Relaxed structures from a DFT study of Fe on In's site in InP (F-43m)

They can include metastable forms and reference structures, such as a clean host or a free molecule. Learned potentials proposed many of the starting structures, and made any amorphous part.

The perfect supercell (108 In and 108 P atoms), relaxed in HISS:
216
Lattice="0 0 17.7201 0 17.7203 0 -17.7203 0 0" pbc="T T T"
In -11.814 0 0
In -5.907 0 0
In 0 0 0
In -14.767 2.953 0
In -8.86 2.953 0
In -2.953 2.953 0
In -11.814 5.907 0
In -5.907 5.907 0
In 0 5.907 0
In -14.767 8.86 0
In -8.86 8.86 0
In -2.953 8.86 0
In -11.814 11.814 0
In -5.907 11.814 0
In 0 11.814 0
In -14.767 14.767 0
In -8.86 14.767 0
In -2.953 14.767 0
P -16.244 1.477 1.477
P -10.337 1.477 1.477
P -4.43 1.477 1.477
P -13.29 4.43 1.477
P -7.383 4.43 1.477
P -1.477 4.43 1.477
P -16.244 7.383 1.477
P -10.337 7.383 1.477
P -4.43 7.383 1.477
P -13.29 10.337 1.477
P -7.383 10.337 1.477
P -1.477 10.337 1.477
P -16.244 13.29 1.477
P -10.337 13.29 1.477
P -4.43 13.29 1.477
P -13.29 16.244 1.477
P -7.383 16.244 1.477
P -1.477 16.244 1.477
In -14.767 0 2.953
In -8.86 0 2.953
In -2.953 0 2.953
In -11.814 2.953 2.953
In -5.907 2.953 2.953
In 0 2.953 2.953
In -14.767 5.907 2.953
In -8.86 5.907 2.953
In -2.953 5.907 2.953
In -11.814 8.86 2.953
In -5.907 8.86 2.953
In 0 8.86 2.953
In -14.767 11.814 2.953
In -8.86 11.814 2.953
In -2.953 11.814 2.953
In -11.814 14.767 2.953
In -5.907 14.767 2.953
In 0 14.767 2.953
P -13.29 1.477 4.43
P -7.383 1.477 4.43
P -1.477 1.477 4.43
P -16.244 4.43 4.43
P -10.337 4.43 4.43
P -4.43 4.43 4.43
P -13.29 7.383 4.43
P -7.383 7.383 4.43
P -1.477 7.383 4.43
P -16.244 10.337 4.43
P -10.337 10.337 4.43
P -4.43 10.337 4.43
P -13.29 13.29 4.43
P -7.383 13.29 4.43
P -1.477 13.29 4.43
P -16.244 16.244 4.43
P -10.337 16.244 4.43
P -4.43 16.244 4.43
In -11.814 0 5.907
In -5.907 0 5.907
In 0 0 5.907
In -14.767 2.953 5.907
In -8.86 2.953 5.907
In -2.953 2.953 5.907
In -11.814 5.907 5.907
In -5.907 5.907 5.907
In 0 5.907 5.907
In -14.767 8.86 5.907
In -8.86 8.86 5.907
In -2.953 8.86 5.907
In -11.814 11.814 5.907
In -5.907 11.814 5.907
In 0 11.814 5.907
In -14.767 14.767 5.907
In -8.86 14.767 5.907
In -2.953 14.767 5.907
P -16.244 1.477 7.383
P -10.337 1.477 7.383
P -4.43 1.477 7.383
P -13.29 4.43 7.383
P -7.383 4.43 7.383
P -1.477 4.43 7.383
P -16.244 7.383 7.383
P -10.337 7.383 7.383
P -4.43 7.383 7.383
P -13.29 10.337 7.383
P -7.383 10.337 7.383
P -1.477 10.337 7.383
P -16.244 13.29 7.383
P -10.337 13.29 7.383
P -4.43 13.29 7.383
P -13.29 16.244 7.383
P -7.383 16.244 7.383
P -1.477 16.244 7.383
In -14.767 0 8.86
In -8.86 0 8.86
In -2.953 0 8.86
In -11.814 2.953 8.86
In -5.907 2.953 8.86
In 0 2.953 8.86
In -14.767 5.907 8.86
In -8.86 5.907 8.86
In -2.953 5.907 8.86
In -11.814 8.86 8.86
In -5.907 8.86 8.86
In 0 8.86 8.86
In -14.767 11.814 8.86
In -8.86 11.814 8.86
In -2.953 11.814 8.86
In -11.814 14.767 8.86
In -5.907 14.767 8.86
In 0 14.767 8.86
P -13.29 1.477 10.337
P -7.383 1.477 10.337
P -1.477 1.477 10.337
P -16.244 4.43 10.337
P -10.337 4.43 10.337
P -4.43 4.43 10.337
P -13.29 7.383 10.337
P -7.383 7.383 10.337
P -1.477 7.383 10.337
P -16.244 10.337 10.337
P -10.337 10.337 10.337
P -4.43 10.337 10.337
P -13.29 13.29 10.337
P -7.383 13.29 10.337
P -1.477 13.29 10.337
P -16.244 16.244 10.337
P -10.337 16.244 10.337
P -4.43 16.244 10.337
In -11.814 0 11.813
In -5.907 0 11.813
In 0 0 11.813
In -14.767 2.953 11.813
In -8.86 2.953 11.813
In -2.953 2.953 11.813
In -11.814 5.907 11.813
In -5.907 5.907 11.813
In 0 5.907 11.813
In -14.767 8.86 11.813
In -8.86 8.86 11.813
In -2.953 8.86 11.813
In -11.814 11.814 11.813
In -5.907 11.814 11.813
In 0 11.814 11.813
In -14.767 14.767 11.813
In -8.86 14.767 11.813
In -2.953 14.767 11.813
P -16.244 1.477 13.29
P -10.337 1.477 13.29
P -4.43 1.477 13.29
P -13.29 4.43 13.29
P -7.383 4.43 13.29
P -1.477 4.43 13.29
P -16.244 7.383 13.29
P -10.337 7.383 13.29
P -4.43 7.383 13.29
P -13.29 10.337 13.29
P -7.383 10.337 13.29
P -1.477 10.337 13.29
P -16.244 13.29 13.29
P -10.337 13.29 13.29
P -4.43 13.29 13.29
P -13.29 16.244 13.29
P -7.383 16.244 13.29
P -1.477 16.244 13.29
In -14.767 0 14.767
In -8.86 0 14.767
In -2.953 0 14.767
In -11.814 2.953 14.767
In -5.907 2.953 14.767
In 0 2.953 14.767
In -14.767 5.907 14.767
In -8.86 5.907 14.767
In -2.953 5.907 14.767
In -11.814 8.86 14.767
In -5.907 8.86 14.767
In 0 8.86 14.767
In -14.767 11.814 14.767
In -8.86 11.814 14.767
In -2.953 11.814 14.767
In -11.814 14.767 14.767
In -5.907 14.767 14.767
In 0 14.767 14.767
P -13.29 1.477 16.243
P -7.383 1.477 16.243
P -1.477 1.477 16.243
P -16.244 4.43 16.243
P -10.337 4.43 16.243
P -4.43 4.43 16.243
P -13.29 7.383 16.243
P -7.383 7.383 16.243
P -1.477 7.383 16.243
P -16.244 10.337 16.243
P -10.337 10.337 16.243
P -4.43 10.337 16.243
P -13.29 13.29 16.243
P -7.383 13.29 16.243
P -1.477 13.29 16.243
P -16.244 16.244 16.243
P -10.337 16.244 16.243
P -4.43 16.244 16.243

The perfect supercell (108 In and 108 P atoms), relaxed in r2SCAN:
216
Lattice="0 0 17.7201 0 17.7203 0 -17.7203 0 0" pbc="T T T"
In -11.814 0 0
In -5.907 0 0
In 0 0 0
In -14.767 2.953 0
In -8.86 2.953 0
In -2.953 2.953 0
In -11.814 5.907 0
In -5.907 5.907 0
In 0 5.907 0
In -14.767 8.86 0
In -8.86 8.86 0
In -2.953 8.86 0
In -11.814 11.814 0
In -5.907 11.814 0
In 0 11.814 0
In -14.767 14.767 0
In -8.86 14.767 0
In -2.953 14.767 0
P -16.244 1.477 1.477
P -10.337 1.477 1.477
P -4.43 1.477 1.477
P -13.29 4.43 1.477
P -7.383 4.43 1.477
P -1.477 4.43 1.477
P -16.244 7.383 1.477
P -10.337 7.383 1.477
P -4.43 7.383 1.477
P -13.29 10.337 1.477
P -7.383 10.337 1.477
P -1.477 10.337 1.477
P -16.244 13.29 1.477
P -10.337 13.29 1.477
P -4.43 13.29 1.477
P -13.29 16.244 1.477
P -7.383 16.244 1.477
P -1.477 16.244 1.477
In -14.767 0 2.953
In -8.86 0 2.953
In -2.953 0 2.953
In -11.814 2.953 2.953
In -5.907 2.953 2.953
In 0 2.953 2.953
In -14.767 5.907 2.953
In -8.86 5.907 2.953
In -2.953 5.907 2.953
In -11.814 8.86 2.953
In -5.907 8.86 2.953
In 0 8.86 2.953
In -14.767 11.814 2.953
In -8.86 11.814 2.953
In -2.953 11.814 2.953
In -11.814 14.767 2.953
In -5.907 14.767 2.953
In 0 14.767 2.953
P -13.29 1.477 4.43
P -7.383 1.477 4.43
P -1.477 1.477 4.43
P -16.244 4.43 4.43
P -10.337 4.43 4.43
P -4.43 4.43 4.43
P -13.29 7.383 4.43
P -7.383 7.383 4.43
P -1.477 7.383 4.43
P -16.244 10.337 4.43
P -10.337 10.337 4.43
P -4.43 10.337 4.43
P -13.29 13.29 4.43
P -7.383 13.29 4.43
P -1.477 13.29 4.43
P -16.244 16.244 4.43
P -10.337 16.244 4.43
P -4.43 16.244 4.43
In -11.814 0 5.907
In -5.907 0 5.907
In 0 0 5.907
In -14.767 2.953 5.907
In -8.86 2.953 5.907
In -2.953 2.953 5.907
In -11.814 5.907 5.907
In -5.907 5.907 5.907
In 0 5.907 5.907
In -14.767 8.86 5.907
In -8.86 8.86 5.907
In -2.953 8.86 5.907
In -11.814 11.814 5.907
In -5.907 11.814 5.907
In 0 11.814 5.907
In -14.767 14.767 5.907
In -8.86 14.767 5.907
In -2.953 14.767 5.907
P -16.244 1.477 7.383
P -10.337 1.477 7.383
P -4.43 1.477 7.383
P -13.29 4.43 7.383
P -7.383 4.43 7.383
P -1.477 4.43 7.383
P -16.244 7.383 7.383
P -10.337 7.383 7.383
P -4.43 7.383 7.383
P -13.29 10.337 7.383
P -7.383 10.337 7.383
P -1.477 10.337 7.383
P -16.244 13.29 7.383
P -10.337 13.29 7.383
P -4.43 13.29 7.383
P -13.29 16.244 7.383
P -7.383 16.244 7.383
P -1.477 16.244 7.383
In -14.767 0 8.86
In -8.86 0 8.86
In -2.953 0 8.86
In -11.814 2.953 8.86
In -5.907 2.953 8.86
In 0 2.953 8.86
In -14.767 5.907 8.86
In -8.86 5.907 8.86
In -2.953 5.907 8.86
In -11.814 8.86 8.86
In -5.907 8.86 8.86
In 0 8.86 8.86
In -14.767 11.814 8.86
In -8.86 11.814 8.86
In -2.953 11.814 8.86
In -11.814 14.767 8.86
In -5.907 14.767 8.86
In 0 14.767 8.86
P -13.29 1.477 10.337
P -7.383 1.477 10.337
P -1.477 1.477 10.337
P -16.244 4.43 10.337
P -10.337 4.43 10.337
P -4.43 4.43 10.337
P -13.29 7.383 10.337
P -7.383 7.383 10.337
P -1.477 7.383 10.337
P -16.244 10.337 10.337
P -10.337 10.337 10.337
P -4.43 10.337 10.337
P -13.29 13.29 10.337
P -7.383 13.29 10.337
P -1.477 13.29 10.337
P -16.244 16.244 10.337
P -10.337 16.244 10.337
P -4.43 16.244 10.337
In -11.814 0 11.813
In -5.907 0 11.813
In 0 0 11.813
In -14.767 2.953 11.813
In -8.86 2.953 11.813
In -2.953 2.953 11.813
In -11.814 5.907 11.813
In -5.907 5.907 11.813
In 0 5.907 11.813
In -14.767 8.86 11.813
In -8.86 8.86 11.813
In -2.953 8.86 11.813
In -11.814 11.814 11.813
In -5.907 11.814 11.813
In 0 11.814 11.813
In -14.767 14.767 11.813
In -8.86 14.767 11.813
In -2.953 14.767 11.813
P -16.244 1.477 13.29
P -10.337 1.477 13.29
P -4.43 1.477 13.29
P -13.29 4.43 13.29
P -7.383 4.43 13.29
P -1.477 4.43 13.29
P -16.244 7.383 13.29
P -10.337 7.383 13.29
P -4.43 7.383 13.29
P -13.29 10.337 13.29
P -7.383 10.337 13.29
P -1.477 10.337 13.29
P -16.244 13.29 13.29
P -10.337 13.29 13.29
P -4.43 13.29 13.29
P -13.29 16.244 13.29
P -7.383 16.244 13.29
P -1.477 16.244 13.29
In -14.767 0 14.767
In -8.86 0 14.767
In -2.953 0 14.767
In -11.814 2.953 14.767
In -5.907 2.953 14.767
In 0 2.953 14.767
In -14.767 5.907 14.767
In -8.86 5.907 14.767
In -2.953 5.907 14.767
In -11.814 8.86 14.767
In -5.907 8.86 14.767
In 0 8.86 14.767
In -14.767 11.814 14.767
In -8.86 11.814 14.767
In -2.953 11.814 14.767
In -11.814 14.767 14.767
In -5.907 14.767 14.767
In 0 14.767 14.767
P -13.29 1.477 16.243
P -7.383 1.477 16.243
P -1.477 1.477 16.243
P -16.244 4.43 16.243
P -10.337 4.43 16.243
P -4.43 4.43 16.243
P -13.29 7.383 16.243
P -7.383 7.383 16.243
P -1.477 7.383 16.243
P -16.244 10.337 16.243
P -10.337 10.337 16.243
P -4.43 10.337 16.243
P -13.29 13.29 16.243
P -7.383 13.29 16.243
P -1.477 13.29 16.243
P -16.244 16.244 16.243
P -10.337 16.244 16.243
P -4.43 16.244 16.243
